Relaxed surfaces of CaSi4Y3 (Pmmn)

Miller indices refer to the conventional cell with roughly a = 4.3 Å, b = 3.8 Å, c = 21.2 Å. A slab's termination, or an adsorbate's site, needn't be the most stable one. Unless it was free, the lattice is the bulk crystal's, which may come from another functional.

A (001) slab (2 Ca, 8 Si and 6 Y atoms), relaxed in r2SCAN:
16
Lattice="3.8443 0 0 0 4.3292 0 0 0 34.2182" pbc="T T F"
Ca 2.883 3.247 7.684
Si 0.961 1.082 8.472
Si 2.883 1.082 10.016
Y 0.961 3.247 10.683
Y 2.883 1.082 12.988
Si 0.961 3.247 13.675
Si 2.883 3.247 15.272
Y 0.961 1.082 15.949
Y 2.883 3.247 18.27
Si 0.961 1.082 18.946
Si 2.883 1.082 20.543
Y 0.961 3.247 21.23
Y 2.883 1.082 23.535
Si 0.961 3.247 24.202
Si 2.883 3.247 25.746
Ca 0.961 1.082 26.534

A (112) slab (8 Ca, 32 Si and 24 Y atoms), relaxed in r2SCAN:
64
Lattice="5.7897 0 0 -0.6846 22.052 0 0 0 24.6789" pbc="T T F"
Si 3.746 4.938 7.676
Si 2.177 10.344 7.719
Si 4.71 21.162 7.707
Ca 1.777 21.929 7.697
Si 0.554 15.8 7.757
Y 0.844 5.573 7.895
Y 5.043 11.015 7.95
Y 3.423 16.471 7.992
Ca 5.266 2.24 8.311
Si 2.373 3.138 8.536
Y 3.671 7.793 8.516
Y 0.426 18.715 8.54
Si 0.774 8.539 8.564
Y 2.054 13.252 8.557
Si 4.952 13.994 8.613
Si 3.308 19.421 8.619
Si 1.125 4.184 10.449
Si 5.288 9.629 10.489
Si 3.671 15.095 10.536
Si 2.077 20.434 10.472
Y 4.004 4.824 10.595
Y 2.382 10.313 10.655
Y 0.756 15.773 10.697
Ca 4.94 21.29 10.667
Ca 2.71 1.527 11.161
Y 1.092 7.063 11.212
Y 5.284 12.541 11.255
Y 3.658 17.989 11.299
Si 5.605 2.328 11.404
Si 3.999 7.726 11.412
Si 2.385 13.19 11.449
Si 0.761 18.644 11.478
Si 4.344 3.408 13.201
Si 2.72 8.862 13.229
Si 1.106 14.326 13.267
Si -0.5 19.724 13.275
Y 1.447 4.064 13.38
Y -0.179 9.511 13.424
Y 4.013 14.989 13.467
Ca 2.395 20.525 13.518
Ca 0.165 0.762 14.012
Y 4.35 6.279 13.982
Y 2.723 11.739 14.024
Si 1.434 6.957 14.143
Y 1.101 17.228 14.084
Si 3.028 1.618 14.206
Si -0.183 12.423 14.19
Si 3.98 17.868 14.23
Si 1.797 2.631 16.06
Y 4.679 3.337 16.139
Si 0.154 8.058 16.066
Y 3.051 8.8 16.122
Si 4.331 13.513 16.114
Si 2.732 18.914 16.143
Y 1.435 14.259 16.163
Ca -0.161 19.812 16.368
Y 1.682 5.581 16.687
Y 0.062 11.037 16.729
Y 4.261 16.479 16.784
Si 4.551 6.252 16.922
Ca 3.328 0.123 16.982
Si 0.395 0.89 16.972
Si 2.928 11.709 16.96
Si 1.359 17.114 17.003

A (113) slab (8 Ca, 32 Si and 24 Y atoms), relaxed in r2SCAN:
64
Lattice="5.7897 0 0 1.868 22.9697 0 0 0 25.9484" pbc="T T F"
Si 3.041 7.788 7.538
Ca 4.547 5.156 7.812
Y 5.937 8.373 7.845
Si 1.665 5.893 8.149
Si 1.489 13.087 8.303
Y 4.358 13.716 8.62
Y 2.979 10.474 8.753
Si 5.874 11.192 8.906
Si 5.674 18.428 9.089
Y 2.754 19.066 9.397
Y 1.376 15.826 9.548
Si 2.185 0.698 9.69
Si 4.275 16.544 9.706
Ca 5.047 1.417 9.79
Si 6.203 6.617 10.162
Y 5.554 21.176 10.285
Ca 2.021 3.772 10.417
Y 3.294 7.22 10.408
Si 2.646 21.847 10.429
Si 4.912 4.582 10.791
Si 4.6 11.992 10.952
Y 1.696 12.639 11.213
Y 6.183 9.352 11.324
Si 3.308 9.977 11.602
Si 2.997 17.389 11.751
Y 5.873 18.027 12.015
Y 4.606 14.752 12.112
Si 1.71 15.369 12.393
Si 7.21 22.659 12.387
Ca 2.409 0.524 12.665
Si 3.638 5.415 12.741
Y 2.993 20.148 12.918
Y 0.743 6.06 13.03
Si 5.888 20.793 13.208
Ca 5.249 2.714 13.284
Si 2.316 3.548 13.562
Si 2.026 10.838 13.555
Y 4.919 11.456 13.837
Y 3.653 8.18 13.933
Si 0.739 8.818 14.197
Si 6.218 16.231 14.347
Y 3.343 16.855 14.625
Y 2.04 13.568 14.736
Si 4.926 14.215 14.997
Si 4.613 21.625 15.157
Si 1.09 4.36 15.52
Y 6.232 18.987 15.54
Ca 7.504 22.435 15.531
Y 3.972 5.031 15.664
Si 3.323 19.59 15.786
Ca 2.611 1.82 16.159
Si 5.251 9.663 16.242
Si 5.472 2.54 16.259
Y 2.36 10.381 16.401
Y 0.982 7.141 16.551
Si 3.852 7.779 16.86
Si 3.651 15.015 17.042
Y 6.547 15.733 17.196
Y 5.168 12.491 17.329
Si 2.247 13.121 17.646
Si 2.071 20.314 17.8
Y 3.589 17.834 18.104
Ca 4.979 21.051 18.137
Si 6.484 18.419 18.411

A (111) slab (8 Ca, 32 Si and 24 Y atoms), relaxed in r2SCAN with the first 24 atoms held:
64
Lattice="5.7897 0 0 2.5526 21.4826 0 0 0 26.464" pbc="T T F"
Si 1.105 3.912 11.221
Y 4 4.559 11.308
Y 1.105 6.85 11.617
Si 4 7.533 11.709
Si 5.276 19.673 11.898
Ca 8.171 20.5 12.01
Ca 2.724 1.367 12.327
Si 5.619 2.195 12.439
Si 6.895 14.334 12.628
Y 4 15.017 12.72
Y 6.895 17.308 13.029
Si 4 17.955 13.117
Si 2.724 8.923 13.347
Y 5.619 9.591 13.438
Y 2.724 11.892 13.748
Si 5.619 12.56 13.838
Si 4.342 3.528 14.069
Y 1.447 4.175 14.157
Y 4.342 6.465 14.466
Si 1.447 7.148 14.558
Si 2.724 19.288 14.747
Ca 5.619 20.115 14.859
Ca 0.171 0.983 15.176
Si 3.066 1.81 15.288
Si 2.209 9.668 7.724
Y 5.073 10.369 7.863
Y 2.168 12.62 8.164
Si 5.093 13.339 8.222
Si 3.745 4.296 8.39
Y 0.849 4.951 8.519
Y 3.682 7.222 8.828
Si 6.584 7.973 8.786
Ca 5.004 20.822 8.993
Si 7.936 20.045 9.083
Ca 5.266 1.718 9.363
Si 2.379 2.625 9.485
Si 3.664 14.689 9.689
Y 6.545 15.401 9.934
Y 3.643 17.728 10.194
Si 6.532 18.433 10.205
Si 5.298 9.282 10.54
Y 2.385 9.992 10.633
Y 5.275 12.256 10.937
Si 2.395 12.963 11.031
Si 4.329 13.948 15.434
Y 7.25 14.657 15.53
Y 4.331 16.935 15.87
Si 7.206 17.604 15.949
Y 3.081 9.202 16.245
Si 5.965 8.477 16.293
Y 5.965 11.52 16.543
Si 3.058 12.219 16.77
Si 1.796 3.062 16.975
Y 4.681 3.785 16.987
Y 1.698 6.082 17.234
Si 4.568 6.79 17.376
Si 5.941 18.853 17.705
Ca 3.055 19.767 17.831
Si 0.392 1.456 18.107
Ca 3.324 0.679 18.189
Si 1.633 13.548 18.248
Y 4.567 14.272 18.309
Y 7.469 16.502 18.627
Si 4.566 17.168 18.78

A (111) slab (8 Ca, 32 Si and 24 Y atoms), relaxed in r2SCAN with the first 24 atoms held:
64
Lattice="5.7897 0 0 2.5526 21.4826 0 0 0 26.506" pbc="T T F"
Si 2.724 8.923 11.218
Y 5.619 9.591 11.309
Y 2.724 11.892 11.619
Si 5.619 12.56 11.709
Si 4.342 3.528 11.94
Y 1.447 4.175 12.028
Y 4.342 6.465 12.337
Si 1.447 7.148 12.429
Si 2.724 19.288 12.618
Ca 5.619 20.115 12.73
Ca 0.171 0.983 13.047
Si 3.066 1.81 13.159
Si 4.342 13.95 13.347
Y 7.237 14.633 13.44
Y 4.342 16.923 13.749
Si 7.237 17.57 13.836
Si 5.961 8.538 14.067
Y 3.066 9.206 14.157
Y 5.961 11.507 14.468
Si 3.066 12.175 14.558
Si 1.79 3.143 14.789
Y 4.685 3.79 14.876
Y 1.79 6.081 15.186
Si 4.685 6.764 15.278
Si 3.822 14.638 7.711
Y 6.675 15.349 7.852
Y 3.764 17.581 8.134
Si 6.662 18.273 8.161
Si 5.413 9.238 8.393
Y 2.492 9.933 8.526
Y 5.304 12.225 8.838
Si 2.409 12.969 8.797
Si 1.183 3.904 9.106
Y 4.074 4.564 9.235
Y 1.114 6.829 9.546
Si 4.01 7.57 9.493
Si 5.281 19.614 9.651
Ca 8.16 20.487 9.74
Ca 2.697 1.379 10.081
Si 5.604 2.239 10.212
Si 6.917 14.301 10.54
Y 3.992 15.012 10.631
Y 6.901 17.291 10.911
Si 4.022 17.957 11.014
Si 5.937 18.87 15.444
Ca 3.07 19.762 15.587
Ca 3.402 0.585 15.912
Si 0.473 1.492 16.001
Y 4.695 14.271 16.233
Si 1.796 13.528 16.289
Y 7.58 16.6 16.612
Si 4.688 17.269 16.793
Si 3.391 8.116 17.001
Y 6.291 8.858 16.953
Y 3.311 11.157 17.252
Si 6.175 11.863 17.381
Si 5.01 2.699 17.721
Y 2.107 3.409 17.72
Y 4.916 5.728 17.96
Si 1.998 6.431 18.096
Si 3.27 18.553 18.277
Ca 6.195 19.345 18.545
Si 3.595 1.081 18.825
Ca 0.739 0.24 18.861

A (110) slab (8 Ca, 32 Si and 24 Y atoms), relaxed in r2SCAN with the first 32 atoms held:
64
Lattice="5.7897 0 0 0 21.2895 0 0 0 25.3609" pbc="T T F"
Ca 2.724 1.186 10.525
Si 5.619 2.021 10.525
Si 2.724 8.81 10.525
Y 5.619 9.484 10.525
Y 2.724 11.806 10.525
Si 5.619 12.48 10.525
Si 2.724 19.269 10.525
Ca 5.619 20.104 10.525
Si 4.342 3.56 11.962
Y 1.447 4.213 11.962
Y 4.342 6.524 11.962
Si 1.447 7.213 11.962
Si 4.342 14.076 11.962
Y 1.447 14.765 11.962
Y 4.342 17.077 11.962
Si 1.447 17.73 11.962
Ca 0.171 1.186 13.399
Si 3.066 2.021 13.399
Si 0.171 8.81 13.399
Y 3.066 9.484 13.399
Y 0.171 11.806 13.399
Si 3.066 12.48 13.399
Si 0.171 19.269 13.399
Ca 3.066 20.104 13.399
Si 1.79 3.56 14.836
Y 4.685 4.213 14.836
Y 1.79 6.524 14.836
Si 4.685 7.213 14.836
Si 1.79 14.076 14.836
Y 4.685 14.765 14.836
Y 1.79 17.077 14.836
Si 4.685 17.73 14.836
Ca 5.373 1.19 7.524
Ca 2.478 20.1 7.524
Si 2.515 2.018 7.681
Si 5.424 8.776 7.695
Y 2.499 9.506 7.737
Y 5.393 11.784 7.737
Si 2.529 12.513 7.695
Si 5.41 19.272 7.681
Si 1.1 3.46 9.006
Si 4.002 7.251 8.989
Si 1.107 14.038 8.989
Si 3.994 17.829 9.006
Y 3.998 4.16 9.083
Y 1.097 6.51 9.14
Y 3.992 14.779 9.14
Y 1.103 17.129 9.083
Y 0.519 9.484 16.226
Y 3.414 11.806 16.226
Ca 3.422 1.203 16.412
Si 0.513 2.08 16.387
Si 3.405 8.764 16.361
Si 0.51 12.526 16.361
Si 3.408 19.21 16.387
Ca 0.528 20.086 16.412
Y 2.039 4.282 17.637
Y 4.927 6.53 17.63
Y 2.032 14.759 17.63
Y 4.934 17.007 17.637
Si 4.931 3.599 17.698
Si 1.991 7.262 17.672
Si 4.886 14.027 17.672
Si 2.036 17.69 17.698

A (110) slab (8 Ca, 32 Si and 24 Y atoms), relaxed in r2SCAN with the first 24 atoms held:
64
Lattice="5.7897 0 0 0 21.2895 0 0 0 26.7982" pbc="T T F"
Si 4.342 3.56 11.962
Y 1.447 4.213 11.962
Y 4.342 6.524 11.962
Si 1.447 7.213 11.962
Si 4.342 14.076 11.962
Y 1.447 14.765 11.962
Y 4.342 17.077 11.962
Si 1.447 17.73 11.962
Ca 0.171 1.186 13.399
Si 3.066 2.021 13.399
Si 0.171 8.81 13.399
Y 3.066 9.484 13.399
Y 0.171 11.806 13.399
Si 3.066 12.48 13.399
Si 0.171 19.269 13.399
Ca 3.066 20.104 13.399
Si 1.79 3.56 14.836
Y 4.685 4.213 14.836
Y 1.79 6.524 14.836
Si 4.685 7.213 14.836
Si 1.79 14.076 14.836
Y 4.685 14.765 14.836
Y 1.79 17.077 14.836
Si 4.685 17.73 14.836
Ca 5.4 1.204 7.538
Ca 2.505 20.086 7.538
Si 2.539 2.031 7.689
Si 5.433 19.258 7.689
Si 1.123 3.494 8.995
Si 4.018 17.795 8.995
Y 4.026 4.194 9.091
Si 4.124 7.234 9.123
Si 1.229 14.055 9.123
Y 1.131 17.096 9.091
Y 1.207 6.518 9.162
Y 4.102 14.771 9.162
Si 2.721 8.76 10.424
Si 5.616 12.529 10.424
Ca 2.735 1.167 10.511
Si 5.662 2.076 10.542
Si 2.767 19.214 10.542
Ca 5.629 20.123 10.511
Y 5.602 9.477 10.565
Y 2.708 11.812 10.565
Si 3.386 8.791 16.229
Y 0.506 9.504 16.231
Y 3.401 11.786 16.231
Si 0.491 12.498 16.229
Ca 3.437 1.193 16.4
Si 0.527 2.059 16.378
Si 3.422 19.23 16.378
Ca 0.542 20.097 16.4
Si 4.949 3.568 17.697
Y 2.053 4.237 17.653
Y 5.004 6.522 17.652
Y 2.109 14.768 17.652
Y 4.948 17.052 17.653
Si 2.054 17.722 17.697
Si 2.099 7.258 17.792
Si 4.994 14.031 17.792
Y 3.609 9.51 19.026
Y 0.714 11.779 19.026
Si 0.687 8.799 19.07
Si 3.582 12.491 19.07

A (010) slab (6 Ca, 24 Si and 18 Y atoms), relaxed in r2SCAN:
48
Lattice="4.3292 0 0 0 21.2895 0 0 0 24.9107" pbc="T T F"
Ca 1.082 19.87 7.369
Si 1.082 2.218 7.486
Y 3.247 4.165 7.604
Si 3.247 7.352 7.616
Si 1.082 12.61 7.597
Y 3.247 14.651 7.619
Si 3.247 17.726 7.597
Y 1.082 9.385 7.654
Ca 3.247 1.17 9.395
Si 1.082 3.493 9.528
Y 3.247 11.769 9.536
Si 1.082 14.011 9.538
Y 1.082 17.03 9.534
Si 3.247 19.203 9.474
Y 1.082 6.507 9.571
Si 3.247 8.755 9.554
Si 1.082 2.043 11.486
Y 3.247 4.223 11.463
Si 3.247 7.201 11.521
Y 1.082 9.488 11.482
Si 1.082 12.459 11.505
Y 3.247 14.744 11.487
Si 3.247 17.744 11.493
Ca 1.082 20.085 11.461
Ca 3.247 1.204 13.45
Si 1.082 3.546 13.417
Y 1.082 6.546 13.424
Si 3.247 8.831 13.405
Y 3.247 11.802 13.429
Si 1.082 14.088 13.39
Y 1.082 17.067 13.448
Si 3.247 19.246 13.425
Y 3.247 14.782 15.34
Si 1.082 2.087 15.436
Y 3.247 4.259 15.377
Si 3.247 7.278 15.372
Y 1.082 9.52 15.374
Si 1.082 12.534 15.356
Si 3.247 17.797 15.382
Ca 1.082 20.119 15.516
Si 1.082 3.564 17.314
Y 1.082 6.638 17.292
Si 3.247 8.68 17.313
Y 3.247 11.905 17.257
Si 1.082 13.938 17.295
Y 1.082 17.125 17.307
Si 3.247 19.072 17.425
Ca 3.247 1.42 17.542

A (021) slab (12 Ca, 48 Si and 36 Y atoms), relaxed in r2SCAN:
96
Lattice="4.3292 0 0 0 42.7521 0 0 0 26.5729" pbc="T T F"
Ca 1.082 23.61 7.294
Si 3.247 3.01 7.458
Y 1.082 4.795 7.82
Si 3.247 25.554 7.851
Y 3.247 28.513 8.103
Si 1.082 7.888 8.151
Si 1.082 30.53 8.287
Y 3.247 9.884 8.396
Y 1.082 33.68 8.62
Si 3.247 13.046 8.658
Si 3.247 35.708 8.778
Y 1.082 15.063 8.884
Ca 1.082 1.433 9.012
Ca 3.247 20.166 9.021
Y 3.247 38.848 9.061
Si 1.082 40.773 9.123
Si 1.082 18.048 9.207
Si 3.247 23.785 9.486
Si 3.247 3.837 9.673
Y 1.082 25.944 9.833
Y 3.247 6.812 9.994
Si 1.082 28.937 10.079
Si 1.082 9.046 10.23
Y 3.247 31.155 10.302
Y 1.082 12.023 10.509
Si 3.247 34.135 10.576
Si 3.247 14.237 10.732
Y 1.082 36.361 10.801
Y 3.247 17.237 11.054
Si 1.082 39.358 11.058
Ca 3.247 41.661 11.103
Si 1.082 19.417 11.167
Ca 1.082 22.64 11.338
Si 3.247 2.123 11.397
Y 1.082 4.301 11.628
Si 3.247 24.999 11.673
Y 3.247 27.999 11.94
Si 1.082 7.27 12.011
Y 3.247 9.555 12.214
Si 1.082 30.27 12.184
Y 1.082 33.223 12.426
Si 3.247 12.506 12.529
Y 1.082 14.785 12.725
Si 3.247 35.495 12.678
Y 3.247 38.464 12.911
Si 1.082 17.802 13.068
Si 1.082 40.64 13.133
Ca 1.082 1.106 13.317
Ca 3.247 20.097 13.256
Si 3.247 23.315 13.44
Si 3.247 3.401 13.505
Y 1.082 25.491 13.662
Y 3.247 6.418 13.848
Si 1.082 28.46 13.895
Si 1.082 8.697 14.044
Y 3.247 30.732 14.147
Y 1.082 11.648 14.359
Si 3.247 33.685 14.389
Si 3.247 13.933 14.562
Y 1.082 35.957 14.633
Y 3.247 16.903 14.945
Si 1.082 38.957 14.9
Si 1.082 19.08 15.176
Ca 3.247 41.315 15.235
Si 3.247 1.786 15.406
Y 1.082 3.967 15.519
Ca 1.082 22.295 15.47
Si 3.247 24.597 15.515
Si 1.082 6.966 15.841
Y 3.247 27.594 15.772
Si 1.082 29.821 15.997
Y 3.247 9.18 16.064
Si 3.247 12.158 16.343
Y 1.082 32.8 16.271
Si 3.247 35.018 16.494
Y 1.082 14.391 16.579
Y 3.247 38.011 16.74
Si 1.082 17.366 16.9
Si 1.082 40.17 17.087
Si 3.247 3.155 17.366
Si 3.247 23.182 17.45
Y 1.082 25.108 17.512
Ca 1.082 1.037 17.552
Ca 3.247 19.771 17.561
Y 3.247 6.14 17.689
Si 1.082 28.247 17.795
Si 1.082 8.157 17.915
Y 3.247 30.275 17.953
Y 1.082 11.319 18.176
Si 3.247 33.426 18.286
Si 3.247 13.316 18.422
Y 1.082 35.442 18.47
Si 1.082 38.401 18.722
Y 3.247 16.408 18.753
Si 1.082 18.193 19.115
Ca 3.247 40.345 19.279

A (122) slab (12 Ca, 48 Si and 36 Y atoms), relaxed in r2SCAN:
96
Lattice="9.4735 0 0 1.56 21.5774 0 0 0 25.2247" pbc="T T F"
Ca 4.457 0.704 7.6
Y 2.496 6.065 7.823
Y 10.004 11.382 7.83
Y 8.048 16.718 7.765
Si 6.162 18.909 8.025
Si 2.615 3.105 8.111
Si 0.616 8.304 8.136
Si 8.123 13.636 8.113
Si 7.113 1.674 8.404
Si 5.176 6.946 8.438
Si 3.203 12.282 8.403
Si 10.722 17.552 8.388
Ca 8.85 20.075 8.759
Y 5.281 3.949 8.929
Ca 0.511 1.127 9.024
Y 3.294 9.305 8.974
Y 1.321 14.632 8.952
Y 4.073 17.166 9.234
Y 8.02 6.464 9.313
Y 6.047 11.812 9.283
Si 6.08 8.719 9.825
Si 4.107 14.053 9.813
Si 2.116 19.314 9.792
Si 8.034 3.377 9.862
Si 3.279 1.941 10.105
Si 8.823 12.544 10.147
Si 6.855 17.888 10.107
Si 1.324 7.214 10.168
Ca 4.896 20.32 10.512
Y 1.355 4.208 10.634
Y 8.855 9.563 10.643
Y 6.895 14.911 10.628
Ca 6.081 1.235 11.139
Y 2.139 11.979 11.132
Y 9.614 17.328 11.095
Y 4.116 6.642 11.168
Si 4.136 3.695 11.642
Si 9.664 14.396 11.631
Si 7.671 19.625 11.621
Si 2.161 9.051 11.651
Si 2.929 18.16 11.841
Si 8.853 2.254 11.859
Si 6.893 7.477 11.898
Si 4.92 12.818 11.868
Y 2.961 15.201 12.332
Ca 10.452 20.616 12.307
Y 6.904 4.531 12.407
Y 4.933 9.863 12.357
Y 5.689 17.618 12.817
Ca 2.142 1.533 12.918
Y 9.632 6.949 12.892
Y 7.661 12.286 12.868
Si 5.701 14.673 13.327
Si 9.665 3.99 13.383
Si 7.674 9.332 13.357
Si 3.74 19.895 13.365
Si 4.922 2.525 13.603
Si 2.93 7.754 13.594
Si 0.959 13.099 13.574
Si 8.458 18.454 13.582
Y 2.98 4.822 14.13
Y 0.981 10.171 14.092
Y 8.477 15.508 14.057
Ca 6.513 20.915 14.085
Y 5.699 7.238 14.596
Y 3.738 12.587 14.582
Y 1.765 17.941 14.59
Ca 7.698 1.829 14.713
Si 5.739 4.262 15.117
Si 3.771 9.605 15.077
Si 1.796 14.935 15.057
Si 9.314 20.209 15.119
Si 1.004 2.835 15.433
Si 8.486 8.097 15.412
Si 6.514 13.43 15.4
Si 4.559 18.772 15.363
Y 6.547 10.337 15.942
Y 4.573 15.685 15.912
Y 8.52 4.983 15.991
Ca 2.609 21.022 16.201
Y 1.799 7.518 16.272
Y 9.299 12.845 16.251
Y 7.312 18.201 16.296
Ca 3.744 2.074 16.465
Si 1.871 4.598 16.837
Si 9.391 9.868 16.822
Si 7.417 15.203 16.786
Si 5.48 20.476 16.821
Si 4.47 8.513 17.111
Si 2.504 13.846 17.089
Si 9.979 19.045 17.114
Si 6.432 3.241 17.2
Y 2.59 10.767 17.395
Y 10.098 16.084 17.402
Y 4.545 5.431 17.46
Ca 8.136 21.445 17.625

A (102) slab (6 Ca, 24 Si and 18 Y atoms), relaxed in r2SCAN:
48
Lattice="3.8443 0 0 0 22.9828 0 0 0 26.231" pbc="T T F"
Ca 2.883 22.032 7.582
Y 2.883 4.876 7.884
Y 2.883 10.519 7.91
Y 2.883 16.205 7.855
Si 2.883 2.009 8.699
Si 2.883 13.348 8.737
Si 2.883 19.004 8.714
Si 2.883 7.657 8.782
Si 0.961 0.626 9.242
Si 0.961 17.642 9.419
Si 0.961 6.262 9.486
Si 0.961 11.966 9.459
Y 0.961 14.924 10.548
Ca 0.961 20.654 10.461
Y 0.961 3.482 10.57
Y 0.961 9.215 10.595
Ca 2.883 0.683 11.633
Y 2.883 17.863 11.644
Y 2.883 6.433 11.7
Y 2.883 12.151 11.669
Si 2.883 3.677 12.84
Si 2.883 9.369 12.84
Si 2.883 15.081 12.799
Si 2.883 20.734 12.839
Si 0.961 2.249 13.392
Si 0.961 7.902 13.432
Si 0.961 13.614 13.391
Si 0.961 19.306 13.391
Y 0.961 16.55 14.531
Y 0.961 5.12 14.587
Y 0.961 10.832 14.562
Ca 0.961 22.299 14.598
Y 2.883 13.767 15.636
Y 2.883 8.059 15.683
Y 2.883 19.501 15.661
Ca 2.883 2.329 15.77
Si 2.883 16.721 16.745
Si 2.883 5.34 16.812
Si 2.883 11.017 16.772
Si 2.883 22.357 16.989
Si 0.961 15.326 17.449
Si 0.961 3.979 17.517
Si 0.961 9.635 17.494
Si 0.961 20.973 17.532
Y 0.961 12.463 18.321
Y 0.961 18.107 18.347
Y 0.961 6.778 18.376
Ca 0.961 0.951 18.649

A (205) slab (12 Ca, 48 Si and 36 Y atoms), relaxed in r2SCAN:
96
Lattice="3.8443 0 0 0 47.7652 0 0 0 28.8479" pbc="T T F"
Y 2.883 13.574 7.731
Y 2.883 7.961 8.292
Si 2.883 16.369 8.333
Y 2.883 2.39 8.779
Si 2.883 10.833 8.876
Ca 2.883 44.364 8.981
Si 0.961 15.123 9.18
Si 2.883 5.223 9.44
Si 0.961 9.531 9.72
Ca 0.961 18.298 9.697
Y 2.883 38.601 9.77
Si 2.883 47.39 9.847
Si 0.961 3.901 10.265
Y 2.883 32.939 10.364
Si 2.883 41.466 10.373
Y 0.961 12.546 10.544
Si 0.961 46.065 10.512
Ca 2.883 21.754 10.837
Y 2.883 27.344 10.897
Si 2.883 35.838 10.909
Y 0.961 6.925 11.108
Si 0.961 40.175 11.197
Y 2.883 15.638 11.316
Si 2.883 30.175 11.521
Y 0.961 1.249 11.59
Si 0.961 34.532 11.759
Y 2.883 9.941 11.906
Si 2.883 24.619 12.012
Ca 0.961 43.259 11.973
Si 2.883 18.653 12.117
Si 0.961 28.851 12.37
Y 2.883 4.278 12.456
Y 0.961 37.577 12.568
Si 2.883 12.97 12.742
Si 0.961 23.297 12.659
Si 0.961 17.285 12.856
Ca 2.883 46.342 12.888
Y 0.961 31.904 13.155
Si 2.883 7.298 13.328
Y 2.883 40.6 13.394
Si 0.961 11.567 13.481
Si 2.883 1.651 13.836
Ca 0.961 20.376 13.797
Y 0.961 26.193 13.756
Y 2.883 34.929 13.94
Si 0.961 5.894 14.053
Y 0.961 14.612 14.296
Si 2.883 43.558 14.333
Si 0.961 0.284 14.515
Y 2.883 29.229 14.552
Si 2.883 37.947 14.795
Y 0.961 8.913 14.908
Si 0.961 42.19 15.012
Y 2.883 17.648 15.092
Ca 2.883 23.465 15.05
Si 2.883 32.275 15.367
Y 0.961 3.242 15.454
Si 0.961 36.544 15.52
Y 2.883 11.937 15.693
Si 2.883 26.556 15.992
Ca 0.961 45.264 15.96
Si 0.961 30.872 16.106
Si 2.883 20.544 16.189
Y 2.883 6.264 16.28
Y 0.961 39.564 16.392
Si 2.883 14.991 16.478
Si 0.961 25.189 16.731
Si 0.961 19.222 16.836
Ca 2.883 0.583 16.875
Y 0.961 33.901 16.942
Si 2.883 9.31 17.089
Si 0.961 13.667 17.327
Y 2.883 42.592 17.258
Y 0.961 28.203 17.532
Si 2.883 3.667 17.651
Y 2.883 36.916 17.74
Si 0.961 8.003 17.939
Y 0.961 16.497 17.951
Ca 0.961 22.087 18.011
Y 2.883 31.295 18.304
Si 2.883 45.541 18.336
Si 0.961 2.375 18.475
Y 0.961 10.902 18.484
Si 2.883 39.94 18.583
Si 0.961 44.217 19.001
Y 0.961 5.24 19.078
Si 2.883 34.31 19.128
Ca 2.883 25.543 19.151
Si 0.961 38.618 19.408
Si 2.883 28.718 19.668
Ca 0.961 47.243 19.867
Si 0.961 33.009 19.972
Y 0.961 41.451 20.069
Si 0.961 27.472 20.514
Y 0.961 35.88 20.556
Y 0.961 30.267 21.117

A (101) slab (6 Ca, 24 Si and 18 Y atoms), relaxed in r2SCAN:
48
Lattice="3.8443 0 0 0 21.7252 0 0 0 28.4694" pbc="T T F"
Y 2.883 16.051 7.871
Si 2.883 13.114 8.374
Ca 2.883 0.025 8.632
Si 0.961 11.72 8.638
Y 0.961 8.721 9.197
Si 2.883 18.62 9.242
Si 0.961 17.16 9.689
Y 2.883 5.751 9.765
Si 2.883 2.737 10.242
Y 0.961 14.298 10.358
Si 0.961 1.276 10.522
Y 2.883 11.381 10.907
Ca 0.961 19.912 11.256
Si 2.883 8.413 11.371
Si 0.961 6.834 11.668
Y 2.883 16.965 11.93
Y 0.961 3.875 12.286
Si 2.883 14.026 12.577
Ca 2.883 0.927 12.885
Si 0.961 12.47 12.872
Y 0.961 9.507 13.376
Si 2.883 19.55 13.606
Y 2.883 6.585 13.929
Si 0.961 18.047 13.921
Si 2.883 3.679 14.549
Y 0.961 15.14 14.54
Si 0.961 2.175 14.863
Y 2.883 12.218 15.094
Si 2.883 9.255 15.598
Ca 0.961 20.798 15.584
Si 0.961 7.699 15.892
Y 2.883 17.85 16.183
Y 0.961 4.76 16.54
Si 2.883 14.891 16.801
Si 0.961 13.312 17.098
Ca 2.883 1.813 17.213
Y 0.961 10.345 17.563
Si 2.883 20.449 17.947
Y 2.883 7.427 18.111
Si 0.961 18.988 18.227
Y 0.961 15.974 18.704
Si 2.883 4.565 18.78
Si 0.961 3.105 19.228
Y 2.883 13.004 19.272
Si 2.883 10.006 19.832
Ca 0.961 21.7 19.838
Si 0.961 8.611 20.095
Y 0.961 5.674 20.599
